Relaxed structures: I4/mcm CuAl2(110) on P63/mmc AuSn(10-11)

6 cells of CuAl2(110) on 4 of AuSn(10-11), with [001] along [01-1-1]; the film is strained by −0.7% and −3.5% in the plane and +1.6% along its normal. The learned potential PET-MAD placed the film on the substrate, for up to three pairs of terminations. DFT then relaxed up to 6 Å on each side of the interface, with the rest of the substrate held and the rest of the film rigid, and the same atoms of each slab alone.

The strained slab of I4/mcm CuAl2(110) alone (72 Al and 36 Cu atoms), relaxed in r2SCAN+rVV10:
108
Lattice="-6.5014 6.7296 0 -10.8357 -6.7296 0 0 0 25.6" pbc="T T F"
Al -11.567 -4.353 7.152
Al -6.872 -3.231 7.152
Al -14.818 -0.988 7.152
Al -10.122 0.133 7.152
Al -5.427 1.255 7.152
Al -8.678 4.62 7.152
Cu -9.22 -3.792 7.691
Cu -4.524 -2.671 7.691
Cu -10.845 -2.11 7.731
Cu -6.149 -0.988 7.731
Cu -12.47 -0.428 7.691
Cu -1.454 0.133 7.731
Cu -7.775 0.694 7.691
Cu -14.095 1.255 7.731
Cu -3.079 1.816 7.691
Cu -9.4 2.377 7.731
Cu -4.705 3.498 7.731
Cu -6.33 5.18 7.691
Al -9.942 -6.035 8.463
Al -13.193 -2.671 8.463
Al -8.497 -1.549 8.463
Al -3.802 -0.427 8.463
Al -11.748 1.816 8.463
Al -7.052 2.937 8.463
Al -7.877 -4.116 9.832
Al -10.561 -3.468 9.832
Al -5.866 -2.346 9.832
Al -11.128 -0.752 9.832
Al -13.812 -0.103 9.832
Al -6.433 0.37 9.832
Al -9.117 1.018 9.832
Al -1.737 1.492 9.832
Al -4.421 2.14 9.832
Al -9.684 3.735 9.832
Al -4.988 4.857 9.833
Al -7.672 5.505 9.832
Al -9.942 -6.036 11.146
Al -13.193 -2.671 11.147
Al -8.497 -1.549 11.147
Al -3.802 -0.428 11.146
Al -11.748 1.815 11.146
Al -7.053 2.937 11.147
Cu -9.22 -3.793 11.982
Cu -4.524 -2.671 11.982
Cu -10.845 -2.11 11.956
Cu -6.15 -0.989 11.956
Cu -12.47 -0.428 11.982
Cu -1.454 0.133 11.956
Cu -7.775 0.694 11.983
Cu -14.096 1.254 11.956
Cu -3.08 1.815 11.982
Cu -9.4 2.376 11.956
Cu -4.705 3.498 11.956
Cu -6.33 5.18 11.982
Al -11.568 -4.353 12.776
Al -6.873 -3.232 12.776
Al -14.819 -0.988 12.776
Al -10.123 0.133 12.776
Al -5.428 1.255 12.776
Al -8.679 4.62 12.776
Al -8.944 -5.156 14.096
Al -9.491 -2.425 14.096
Al -12.195 -1.791 14.096
Al -4.796 -1.303 14.096
Al -7.499 -0.67 14.096
Al -2.804 0.452 14.096
Al -12.742 0.94 14.096
Al -8.046 2.062 14.096
Al -10.75 2.695 14.096
Al -3.351 3.183 14.096
Al -6.054 3.817 14.096
Al -6.602 6.548 14.096
Al -11.569 -4.355 15.487
Al -6.874 -3.233 15.487
Al -14.82 -0.99 15.487
Al -10.124 0.131 15.487
Al -5.429 1.253 15.487
Al -8.68 4.618 15.487
Cu -9.222 -3.796 16.213
Cu -4.527 -2.674 16.213
Cu -10.847 -2.113 16.226
Cu -6.152 -0.991 16.226
Cu -12.473 -0.431 16.213
Cu -1.456 0.131 16.226
Cu -7.777 0.691 16.213
Cu -14.098 1.252 16.226
Cu -3.082 1.812 16.213
Cu -9.402 2.374 16.226
Cu -4.707 3.495 16.226
Cu -6.333 5.177 16.213
Al -9.945 -6.04 17.194
Al -13.196 -2.675 17.194
Al -8.501 -1.553 17.194
Al -3.805 -0.432 17.194
Al -11.751 1.812 17.194
Al -7.056 2.933 17.194
Al -7.9 -4.141 18.396
Al -10.562 -3.452 18.392
Al -5.866 -2.331 18.392
Al -11.15 -0.776 18.396
Al -13.812 -0.087 18.392
Al -6.455 0.345 18.396
Al -9.117 1.034 18.392
Al -1.76 1.467 18.396
Al -4.421 2.156 18.392
Al -9.706 3.71 18.396
Al -5.01 4.832 18.396
Al -7.672 5.521 18.392

The interface (72 Al, 32 Au, 36 Cu and 32 Sn atoms), relaxed in r2SCAN+rVV10:
172
Lattice="-6.5014 6.7296 0 -10.8357 -6.7296 0 0 0 38.4" pbc="T T F"
Sn -15.167 1.294 7.381
Sn -10.832 1.294 7.381
Sn -6.498 1.294 7.381
Sn -2.164 1.294 7.381
Au -10.827 -3.554 7.689
Au -6.492 -3.554 7.689
Au -8.659 3.176 7.689
Au -4.325 3.176 7.689
Sn -12.993 -1.921 7.759
Sn -8.659 -1.921 7.759
Sn -4.325 -1.921 7.759
Sn -6.492 4.809 7.759
Au -10.835 -6.159 9.106
Au -13.002 0.571 9.106
Au -8.668 0.571 9.106
Au -4.334 0.571 9.106
Sn -10.833 -3.669 10.487
Sn -6.499 -3.669 10.487
Sn -8.666 3.061 10.487
Sn -4.332 3.061 10.487
Au -13.001 -1.832 10.67
Au -8.667 -1.832 10.67
Au -4.333 -1.832 10.67
Au -6.5 4.897 10.67
Sn -15.168 0.035 10.88
Sn -10.833 0.035 10.88
Sn -6.499 0.035 10.88
Sn -2.165 0.035 10.88
Au -13.003 -4.187 12.255
Au -8.669 -4.187 12.255
Au -10.836 2.542 12.255
Au -6.501 2.542 12.255
Sn -8.555 -1.587 13.494
Sn -13.056 -1.536 13.453
Sn -4.301 -1.531 13.499
Sn -6.551 5.2 13.514
Au -10.855 0.325 13.818
Au -15.19 0.309 13.926
Sn -10.848 -4.637 14.035
Au -6.491 0.299 13.964
Au -2.172 0.315 13.994
Sn -13.027 2.13 14.126
Sn -8.664 2.085 14.112
Sn -4.338 2.078 14.107
Au -10.78 -2.114 15.07
Au -4.453 4.536 15.216
Au -6.406 -2.149 15.329
Au -8.677 4.541 15.298
Sn -10.283 0.351 16.624
Sn -12.972 -1.775 16.712
Sn -15.005 0.629 16.712
Sn -6.542 0.464 16.806
Sn -2.044 0.724 16.779
Sn -6.518 4.253 17.076
Sn -9.564 -3.262 17.17
Sn -4.215 -2.415 17.162
Au -8.566 2.39 17.581
Au -6.802 -3.442 17.718
Au -4.077 3.069 17.717
Au -12.48 0.607 18.276
Au -4.186 0.042 18.412
Au -8.404 -1.092 18.468
Au -17.093 0.021 18.457
Au -12.178 -3.485 18.635
Al -10.906 -1.102 19.668
Al -5.587 -2.624 19.834
Al -8.871 0.93 19.819
Al -9.447 3.488 19.782
Al -4.853 4.56 19.752
Al -7.524 -4.591 19.861
Al -10.161 -4.018 19.909
Al -6.316 0.051 19.869
Al -1.685 1.021 19.857
Al -4.332 1.953 19.986
Al -7.501 5.117 20.004
Al -13.695 -0.603 20.079
Al -3.546 -0.733 20.997
Al -11.462 1.46 20.981
Al -12.917 -3.014 21.144
Al -8.207 -1.839 21.066
Al -16.174 0.306 21.078
Al -6.812 2.617 21.09
Cu -10.527 -2.426 21.895
Cu -10.755 3.76 21.946
Cu -8.887 -4.094 21.974
Cu -5.879 -1.28 21.953
Cu -12.153 -0.765 22.015
Cu -1.213 -0.167 22.042
Cu -7.535 0.382 22.04
Cu -13.81 0.913 22.03
Cu -2.835 1.51 22.031
Cu -9.149 2.076 21.971
Cu -4.442 3.213 22.03
Cu -6.085 4.863 22.044
Al -11.266 -4.653 22.747
Al -6.559 -3.549 22.738
Al -14.541 -1.307 22.814
Al -9.849 -0.188 22.765
Al -5.173 0.943 22.783
Al -8.437 4.308 22.793
Al -9.228 -2.737 24.126
Al -11.906 -2.101 24.119
Al -4.551 -1.611 24.119
Al -7.245 -0.979 24.133
Al -12.464 0.631 24.138
Al -15.175 1.284 24.136
Al -7.795 1.75 24.131
Al -10.502 2.408 24.116
Al -5.808 3.517 24.147
Al -6.342 6.272 24.148
Al -2.569 0.159 24.159
Al -3.073 2.893 24.152
Al -11.316 -4.636 25.457
Al -6.62 -3.515 25.457
Al -14.567 -1.271 25.457
Al -9.871 -0.15 25.457
Al -5.176 0.972 25.457
Al -8.426 4.337 25.457
Cu -8.969 -4.076 26.26
Cu -10.595 -2.394 26.273
Cu -5.899 -1.272 26.273
Cu -12.22 -0.711 26.26
Cu -1.204 -0.151 26.273
Cu -7.525 0.41 26.26
Cu -13.846 0.971 26.273
Cu -2.829 1.532 26.26
Cu -9.15 2.093 26.273
Cu -4.455 3.214 26.273
Cu -10.775 3.775 26.26
Cu -6.08 4.897 26.26
Al -12.942 -2.954 27.058
Al -8.247 -1.832 27.058
Al -3.551 -0.711 27.058
Al -16.193 0.411 27.058
Al -11.497 1.532 27.058
Al -6.802 2.654 27.058
Al -7.631 -4.4 28.393
Al -10.304 -3.749 28.394
Al -5.608 -2.628 28.394
Al -10.882 -1.036 28.393
Al -13.554 -0.385 28.394
Al -6.186 0.086 28.393
Al -8.859 0.737 28.394
Al -1.49 1.208 28.393
Al -4.163 1.859 28.394
Al -9.437 3.451 28.393
Al -4.741 4.572 28.393
Al -7.414 5.223 28.394
Al -12.94 -2.953 29.764
Al -8.244 -1.832 29.764
Al -3.549 -0.71 29.764
Al -16.191 0.412 29.764
Al -11.495 1.533 29.764
Al -6.8 2.655 29.764
Cu -8.967 -4.077 30.546
Cu -10.592 -2.393 30.501
Cu -5.897 -1.271 30.501
Cu -12.218 -0.712 30.546
Cu -1.201 -0.149 30.501
Cu -7.523 0.41 30.546
Cu -13.843 0.972 30.501
Cu -2.827 1.531 30.546
Cu -9.147 2.094 30.501
Cu -4.452 3.215 30.501
Cu -10.773 3.774 30.546
Cu -6.078 4.896 30.546
Al -11.316 -4.633 31.029
Al -6.621 -3.511 31.029
Al -14.567 -1.268 31.029
Al -9.872 -0.146 31.029
Al -5.176 0.975 31.029
Al -8.427 4.34 31.029

The strained slab of I4/mcm CuAl2(110) alone (72 Al and 36 Cu atoms), relaxed in r2SCAN+rVV10:
108
Lattice="-6.5014 6.7296 0 -10.8357 -6.7296 0 0 0 25.6" pbc="T T F"
Al -7.604 -4.352 7.211
Al -10.28 -3.659 7.212
Al -5.585 -2.538 7.212
Al -10.854 -0.987 7.211
Al -13.531 -0.295 7.212
Al -6.16 0.134 7.211
Al -8.836 0.826 7.212
Al -1.464 1.255 7.211
Al -4.14 1.948 7.212
Al -9.41 3.499 7.211
Al -4.715 4.62 7.211
Al -7.391 5.312 7.212
Al -12.915 -2.884 8.439
Al -8.219 -1.762 8.439
Al -3.524 -0.641 8.436
Al -16.166 0.481 8.437
Al -11.47 1.603 8.438
Al -6.775 2.724 8.439
Cu -8.942 -4.005 9.394
Cu -10.567 -2.323 9.381
Cu -5.871 -1.201 9.381
Cu -12.192 -0.64 9.394
Cu -1.175 -0.079 9.381
Cu -7.497 0.481 9.395
Cu -13.817 1.042 9.381
Cu -2.801 1.602 9.395
Cu -9.122 2.164 9.381
Cu -4.426 3.285 9.381
Cu -10.748 3.846 9.395
Cu -6.052 4.967 9.395
Al -11.289 -4.566 10.107
Al -6.594 -3.444 10.107
Al -14.54 -1.201 10.107
Al -9.845 -0.079 10.107
Al -5.149 1.042 10.107
Al -8.4 4.407 10.107
Al -8.668 -5.368 11.504
Al -9.211 -2.641 11.503
Al -11.918 -2.003 11.504
Al -4.515 -1.519 11.503
Al -7.223 -0.882 11.504
Al -2.527 0.24 11.504
Al -12.462 0.724 11.503
Al -7.766 1.845 11.503
Al -10.474 2.483 11.504
Al -3.071 2.967 11.503
Al -5.778 3.605 11.504
Al -6.321 6.332 11.503
Al -11.284 -4.564 12.825
Al -6.588 -3.443 12.825
Al -14.534 -1.199 12.825
Al -9.839 -0.078 12.825
Al -5.144 1.044 12.825
Al -8.394 4.409 12.825
Cu -8.937 -4.004 13.627
Cu -10.563 -2.322 13.641
Cu -5.867 -1.2 13.641
Cu -12.188 -0.639 13.627
Cu -1.172 -0.079 13.641
Cu -7.492 0.482 13.627
Cu -13.813 1.043 13.641
Cu -2.797 1.604 13.627
Cu -9.118 2.165 13.641
Cu -4.423 3.286 13.641
Cu -10.743 3.847 13.627
Cu -6.048 4.969 13.627
Al -12.91 -2.882 14.426
Al -8.214 -1.76 14.426
Al -3.519 -0.639 14.426
Al -16.161 0.483 14.426
Al -11.465 1.604 14.426
Al -6.77 2.726 14.426
Al -7.599 -4.328 15.761
Al -10.272 -3.677 15.762
Al -5.576 -2.556 15.762
Al -10.849 -0.964 15.761
Al -13.522 -0.313 15.762
Al -6.154 0.158 15.761
Al -8.827 0.809 15.762
Al -1.458 1.28 15.761
Al -4.131 1.931 15.762
Al -9.405 3.523 15.761
Al -4.709 4.644 15.761
Al -7.382 5.295 15.762
Al -12.908 -2.881 17.131
Al -8.212 -1.76 17.131
Al -3.517 -0.638 17.131
Al -16.158 0.484 17.131
Al -11.463 1.605 17.131
Al -6.767 2.727 17.131
Cu -8.935 -4.005 17.913
Cu -10.56 -2.321 17.869
Cu -5.864 -1.199 17.869
Cu -12.186 -0.64 17.913
Cu -1.169 -0.077 17.869
Cu -7.491 0.482 17.913
Cu -13.811 1.044 17.869
Cu -2.795 1.603 17.913
Cu -9.115 2.166 17.869
Cu -4.42 3.287 17.869
Cu -10.741 3.846 17.913
Cu -6.046 4.968 17.913
Al -11.284 -4.561 18.396
Al -6.589 -3.439 18.396
Al -14.535 -1.196 18.396
Al -9.84 -0.074 18.396
Al -5.144 1.047 18.396
Al -8.395 4.412 18.396

The interface (72 Al, 32 Au, 36 Cu and 32 Sn atoms), relaxed in r2SCAN+rVV10:
172
Lattice="-6.5014 6.7296 0 -10.8357 -6.7296 0 0 0 38.4" pbc="T T F"
Au -15.172 -1.304 7.288
Au -10.838 -1.304 7.288
Au -6.504 -1.304 7.288
Au -2.169 -1.304 7.288
Sn -15.17 1.193 8.082
Sn -10.836 1.193 8.082
Sn -6.502 1.193 8.082
Sn -2.167 1.193 8.082
Au -10.835 -3.858 8.396
Au -6.501 -3.858 8.396
Au -8.668 2.871 8.396
Au -4.334 2.871 8.396
Sn -13.004 -2.074 8.732
Sn -8.67 -2.074 8.732
Sn -4.336 -2.074 8.732
Sn -6.503 4.655 8.732
Au -10.84 -6.189 9.985
Au -13.007 0.54 9.985
Au -8.672 0.54 9.985
Au -4.338 0.54 9.985
Sn -10.835 -3.682 11.312
Sn -6.5 -3.682 11.312
Sn -8.668 3.048 11.312
Sn -4.333 3.048 11.312
Au -13.003 -1.841 11.53
Au -8.668 -1.841 11.53
Au -4.334 -1.841 11.53
Au -6.501 4.888 11.53
Sn -15.171 0.018 11.763
Sn -10.837 0.018 11.763
Sn -6.503 0.018 11.763
Sn -2.168 0.018 11.763
Au -13.003 -4.187 13.086
Au -8.669 -4.187 13.086
Au -10.836 2.542 13.086
Au -6.501 2.542 13.086
Sn -13.007 -1.605 14.301
Sn -8.658 -1.593 14.345
Sn -6.551 5.029 14.445
Sn -4.296 -1.686 14.482
Au -15.2 0.191 14.616
Sn -10.856 -4.679 14.708
Au -2.16 0.124 14.697
Au -6.492 0.224 14.66
Au -10.834 0.298 14.655
Sn -4.295 1.979 14.899
Sn -13.07 2.127 14.908
Sn -8.651 2.115 15.039
Au -10.887 -2.119 16.011
Au -15.078 -2.217 16.07
Au -6.58 -2.105 16.247
Au -8.61 4.573 16.526
Au -10.898 -4.535 17.429
Sn -15.439 0.336 17.432
Sn -11.4 0.357 17.45
Sn -6.588 0.311 17.655
Sn -2.124 0.401 17.799
Au -4.292 2.08 17.763
Au -13.444 2.18 17.768
Au -8.93 1.771 17.865
Sn -10.94 3.858 17.892
Sn -8.946 -2.38 18.025
Sn -6.244 4.069 17.981
Sn -12.985 -2.543 18.058
Al -8.539 4.703 19.639
Al -14.664 -0.93 19.833
Al -9.878 0.19 19.789
Al -11.346 -4.342 19.885
Al -6.636 -3.186 19.939
Al -5.227 1.29 19.971
Cu -12.238 -0.414 20.259
Cu -7.579 0.774 20.339
Cu -9.004 -3.765 20.429
Cu -5.965 -0.928 20.43
Cu -13.866 1.284 20.366
Cu -2.89 1.877 20.367
Cu -4.524 3.555 20.407
Cu -6.177 5.219 20.402
Cu -4.319 -2.588 20.475
Cu -10.592 -2.062 20.466
Cu -1.309 0.154 20.463
Cu -9.202 2.466 20.46
Al -9.752 -6.006 21.241
Al -12.975 -2.623 21.229
Al -8.276 -1.47 21.227
Al -3.614 -0.373 21.288
Al -11.523 1.812 21.263
Al -6.891 3 21.258
Al -7.669 -4.083 22.54
Al -10.926 -0.709 22.545
Al -13.594 -0.057 22.494
Al -8.945 1.079 22.542
Al -1.567 1.538 22.549
Al -4.254 2.198 22.546
Al -4.815 4.918 22.537
Al -10.372 -3.423 22.562
Al -5.692 -2.289 22.577
Al -6.266 0.428 22.561
Al -9.496 3.793 22.583
Al -7.505 5.556 22.568
Al -9.773 -5.97 23.893
Al -13.005 -2.613 23.896
Al -8.32 -1.485 23.896
Al -3.628 -0.369 23.939
Al -11.57 1.865 23.912
Al -6.878 2.998 23.918
Cu -9.032 -3.733 24.696
Cu -4.356 -2.617 24.722
Cu -10.663 -2.055 24.684
Cu -5.977 -0.926 24.692
Cu -12.294 -0.378 24.698
Cu -1.279 0.198 24.693
Cu -7.601 0.756 24.705
Cu -13.921 1.299 24.662
Cu -2.906 1.88 24.7
Cu -9.23 2.432 24.691
Cu -4.526 3.565 24.664
Cu -6.154 5.246 24.708
Al -11.394 -4.293 25.501
Al -6.699 -3.171 25.501
Al -14.645 -0.928 25.501
Al -9.949 0.194 25.501
Al -5.254 1.315 25.501
Al -8.505 4.68 25.501
Al -8.77 -5.096 26.82
Al -9.317 -2.364 26.82
Al -12.021 -1.731 26.82
Al -4.622 -1.243 26.82
Al -7.325 -0.609 26.82
Al -2.63 0.512 26.82
Al -12.568 1 26.82
Al -7.872 2.122 26.82
Al -10.576 2.755 26.82
Al -3.177 3.244 26.82
Al -5.88 3.877 26.82
Al -6.428 6.608 26.82
Al -11.395 -4.295 28.211
Al -6.7 -3.173 28.211
Al -14.646 -0.93 28.211
Al -9.95 0.192 28.211
Al -5.255 1.313 28.211
Al -8.506 4.678 28.211
Cu -9.048 -3.735 28.938
Cu -4.353 -2.614 28.938
Cu -12.299 -0.37 28.938
Cu -7.603 0.751 28.938
Cu -2.908 1.873 28.938
Cu -6.159 5.237 28.938
Cu -10.673 -2.052 28.95
Cu -5.977 -0.931 28.95
Cu -1.282 0.191 28.95
Cu -13.924 1.313 28.95
Cu -9.228 2.434 28.95
Cu -4.533 3.556 28.95
Al -9.771 -5.979 29.918
Al -13.022 -2.614 29.918
Al -8.326 -1.493 29.918
Al -3.631 -0.371 29.918
Al -11.577 1.872 29.918
Al -6.882 2.993 29.918
Al -7.726 -4.081 31.121
Al -10.388 -3.392 31.116
Al -5.692 -2.27 31.116
Al -10.976 -0.716 31.121
Al -13.638 -0.027 31.116
Al -6.281 0.406 31.121
Al -8.943 1.094 31.116
Al -1.585 1.527 31.121
Al -4.247 2.216 31.116
Al -9.532 3.771 31.121
Al -4.836 4.892 31.121
Al -7.498 5.581 31.116
